Relaxed point defects in GeSb4Te7 (P-3m1)

Each is one defect in a periodic cell, named by the atoms that it adds and removes. Nearby atoms may have rearranged, and its site needn't be the most stable one. Unless it was free, the lattice is the bulk crystal's, which may come from another functional.

One interstitial Sc atom (Ge7Sb28ScTe49, charge +3), relaxed in r2SCAN+rVV10:
85
Lattice="-8.5407 -7.3964 0 2.1352 -11.0947 0 -2.1352 -3.6982 24.0549" pbc="T T T"
Ge -6.375 -11.094 -0.001
Te -6.392 -13.565 1.647
Te -2.148 -13.541 1.628
Te -6.416 -6.176 1.621
Te -2.129 -6.173 1.638
Te -4.272 -9.863 1.661
Te 0.002 -9.864 1.679
Te -0.003 -2.469 1.659
Sb -4.255 -4.955 3.378
Sb -6.437 -16.104 3.619
Sb -0.052 -12.265 3.595
Sb -4.234 -12.226 3.635
Sb -6.541 -8.683 3.602
Sb -2.055 -8.617 3.614
Sb 0.068 -5.027 3.6
Te -6.467 -18.5 5.344
Te -4.338 -14.751 5.333
Te -6.438 -11.086 5.329
Te -4.311 -7.42 5.3
Te 0.009 -7.412 5.346
Te -2.119 -3.684 5.307
Te -2.146 -11.048 5.351
Sc -4.288 -4.92 6.781
Te -4.254 -17.236 8.446
Te -2.111 -13.569 8.442
Te -6.449 -13.535 8.372
Te -4.256 -9.902 8.368
Te 0.018 -9.862 8.398
Te -8.491 -9.835 8.375
Te -2.137 -6.171 8.409
Sb -6.487 -15.924 10.138
Sb -4.366 -12.332 10.106
Sb 0.111 -12.273 10.141
Sb -8.537 -12.239 10.11
Sb -6.357 -8.697 10.127
Sb -2.172 -8.714 10.116
Sb -4.288 -4.908 10.324
Te -6.419 -11.089 12.027
Te -6.394 -18.486 12.053
Te -4.3 -14.778 12.098
Te -2.148 -11.102 12.055
Te -4.266 -7.419 12.108
Te -0.026 -7.37 12.069
Te -2.123 -3.669 12.115
Sb -0.008 -9.866 13.981
Sb -4.26 -17.261 14.082
Sb -6.451 -13.585 14.115
Sb -2.143 -13.558 14.078
Sb -4.251 -9.88 14.083
Sb -8.547 -9.836 14.08
Sb -2.15 -6.16 14.066
Te -0.01 -12.301 15.74
Te -2.144 -8.634 15.737
Te -6.44 -16.024 15.753
Te -2.177 -16.006 15.768
Te -8.577 -12.309 15.771
Te -4.302 -12.326 15.78
Te -6.414 -8.617 15.771
Te -6.373 -18.508 18.669
Te -8.51 -14.813 18.683
Te -4.24 -14.805 18.673
Te -6.367 -11.118 18.674
Te -2.095 -11.118 18.672
Te -4.227 -7.417 18.686
Te -2.092 -3.717 18.665
Sb -8.543 -17.272 20.344
Sb -4.267 -17.261 20.334
Sb -2.127 -13.56 20.341
Sb -8.508 -9.882 20.315
Sb -2.109 -6.159 20.344
Sb -6.382 -13.568 20.362
Sb -4.244 -9.857 20.359
Te -8.523 -19.739 22.373
Te -6.394 -16.033 22.369
Te -2.13 -16.036 22.369
Te -8.528 -12.34 22.363
Te -4.248 -12.34 22.363
Te -6.379 -8.646 22.355
Te -2.125 -8.634 22.366
Ge -2.034 -11.068 23.938
Ge -6.398 -18.511 24.001
Ge -4.321 -14.784 23.964
Ge -6.408 -11.1 23.99
Ge -4.302 -7.4 23.973
Ge -2.135 -3.774 23.968

One interstitial Sc atom (Ge7Sb28ScTe49, charge +1), relaxed in r2SCAN+rVV10:
85
Lattice="-8.5407 -7.3964 0 2.1352 -11.0947 0 -2.1352 -3.6982 24.0549" pbc="T T T"
Ge -6.366 -11.108 0.004
Te -6.366 -6.181 1.649
Te -6.372 -13.575 1.66
Te -2.132 -13.564 1.658
Te -4.251 -9.874 1.698
Te 0.036 -9.87 1.699
Te -2.112 -6.17 1.655
Te 0.023 -2.467 1.689
Sb -6.369 -16.102 3.634
Sb -0.024 -12.271 3.619
Sb -6.501 -8.701 3.617
Sb -2.046 -8.618 3.631
Sb -4.234 -4.97 3.582
Sb 0.066 -5.036 3.636
Sb -4.218 -12.286 3.669
Te 0.087 -7.446 5.341
Te -6.461 -18.506 5.354
Te -4.245 -14.804 5.399
Te -6.425 -11.105 5.355
Te -2.133 -11.034 5.355
Te -4.287 -7.41 5.371
Te -2.102 -3.689 5.366
Sc -4.111 -5.012 7.175
Te -1.741 -6.362 8.125
Te -4.441 -17.265 8.328
Te -2.15 -13.381 8.314
Te -6.393 -13.506 8.407
Te 0.007 -9.857 8.422
Te -8.527 -9.832 8.361
Te -4.277 -9.847 8.377
Sb -8.578 -12.251 10.043
Sb -4.371 -12.26 10.141
Sb 0.044 -12.293 10.113
Sb -6.397 -8.613 10.121
Sb -2.169 -8.61 10.056
Sb -4.455 -4.825 10.062
Sb -6.527 -15.921 10.177
Te -6.439 -18.465 12.044
Te -6.451 -11.048 12.019
Te -4.307 -7.313 12.021
Te -2.217 -3.693 12.022
Te -2.143 -11.045 12.051
Te -0.038 -7.334 12.062
Te -4.4 -14.69 12.176
Sb -4.311 -17.22 14.037
Sb -6.393 -13.557 14.035
Sb -2.204 -13.489 14.024
Sb -4.295 -9.786 13.994
Sb -0.034 -9.805 14.024
Sb -8.644 -9.86 14.068
Sb -2.171 -6.077 14.09
Te -2.227 -15.968 15.734
Te -0.052 -12.263 15.729
Te -6.455 -8.612 15.712
Te -2.192 -8.579 15.727
Te -6.473 -15.975 15.773
Te -8.694 -12.238 15.826
Te -4.324 -12.243 15.75
Te -6.357 -18.512 18.676
Te -8.495 -14.804 18.669
Te -4.221 -14.807 18.677
Te -6.355 -11.12 18.663
Te -2.083 -11.122 18.672
Te -4.219 -7.41 18.693
Te -2.089 -3.711 18.664
Sb -8.529 -17.271 20.339
Sb -8.524 -9.884 20.341
Sb -4.246 -17.259 20.361
Sb -6.372 -13.56 20.364
Sb -2.116 -13.561 20.379
Sb -4.246 -9.872 20.375
Sb -2.101 -6.153 20.36
Te -8.51 -19.735 22.384
Te -6.379 -16.04 22.392
Te -2.114 -16.034 22.397
Te -8.506 -12.345 22.385
Te -4.243 -12.343 22.378
Te -6.358 -8.649 22.373
Te -2.111 -8.633 22.381
Ge -6.385 -18.506 24.038
Ge -4.287 -14.829 24.013
Ge -10.644 -11.136 24.016
Ge -6.388 -11.102 24.033
Ge -2.065 -11.068 23.982
Ge -4.288 -7.429 24.001

One interstitial Sc atom (Ge7Sb28ScTe49, charge +2, atomic moments summing to 0.6 μB), relaxed in r2SCAN+rVV10:
85
Lattice="-8.5407 -7.3964 0 2.1352 -11.0947 0 -2.1352 -3.6982 24.0549" pbc="T T T"
Ge -6.361 -11.106 0.009
Te -2.13 -13.553 1.647
Te -6.386 -6.179 1.641
Te -6.376 -13.572 1.67
Te -4.248 -9.871 1.692
Te 0.027 -9.863 1.703
Te -2.114 -6.168 1.651
Te 0.022 -2.465 1.688
Sb -4.234 -4.964 3.526
Sb -6.389 -16.105 3.645
Sb -0.03 -12.274 3.618
Sb -6.502 -8.69 3.621
Sb -2.044 -8.611 3.639
Sb 0.076 -5.031 3.629
Sb -4.214 -12.267 3.66
Te -2.133 -3.699 5.349
Te -6.456 -18.51 5.357
Te -4.254 -14.791 5.382
Te -6.419 -11.094 5.35
Te -2.135 -11.034 5.359
Te -4.291 -7.377 5.355
Te 0.061 -7.424 5.351
Sc -4.209 -4.947 7.117
Te -1.89 -6.289 8.249
Te -4.424 -17.28 8.365
Te -6.415 -13.511 8.387
Te -2.144 -13.379 8.356
Te -8.525 -9.832 8.363
Te -4.292 -9.84 8.368
Te -0.007 -9.846 8.4
Sb -6.521 -15.916 10.149
Sb -4.38 -12.264 10.125
Sb 0.058 -12.27 10.113
Sb -8.559 -12.242 10.068
Sb -6.402 -8.626 10.119
Sb -2.185 -8.648 10.079
Sb -4.384 -4.842 10.19
Te -6.45 -11.05 12.033
Te -4.293 -7.345 12.031
Te -2.183 -3.678 12.033
Te -6.429 -18.457 12.05
Te -4.352 -14.725 12.097
Te -2.156 -11.059 12.058
Te -0.047 -7.343 12.063
Sb -4.299 -17.228 14.048
Sb -6.44 -13.554 14.043
Sb -2.181 -13.513 14.039
Sb -4.283 -9.818 14.021
Sb -0.035 -9.818 14
Sb -8.608 -9.823 14.068
Sb -2.174 -6.107 14.069
Te -6.453 -15.986 15.742
Te -2.208 -15.978 15.742
Te -4.321 -12.272 15.736
Te -0.049 -12.275 15.73
Te -6.451 -8.601 15.731
Te -2.18 -8.587 15.726
Te -8.629 -12.268 15.771
Te -6.359 -18.506 18.675
Te -8.494 -14.81 18.681
Te -4.225 -14.804 18.678
Te -6.353 -11.118 18.675
Te -2.086 -11.119 18.675
Te -4.219 -7.41 18.69
Te -2.086 -3.713 18.67
Sb -8.528 -17.277 20.35
Sb -8.514 -9.882 20.335
Sb -4.244 -17.261 20.359
Sb -6.37 -13.568 20.371
Sb -2.115 -13.564 20.372
Sb -4.236 -9.867 20.375
Sb -2.1 -6.159 20.358
Te -8.51 -19.739 22.386
Te -6.38 -16.037 22.389
Te -2.114 -16.037 22.385
Te -8.509 -12.345 22.382
Te -4.235 -12.34 22.373
Te -6.361 -8.648 22.374
Te -2.106 -8.632 22.382
Ge -6.381 -18.513 24.028
Ge -4.292 -14.817 24.002
Ge -10.643 -11.15 24.006
Ge -6.389 -11.106 24.022
Ge -2.053 -11.067 23.974
Ge -4.284 -7.425 23.997
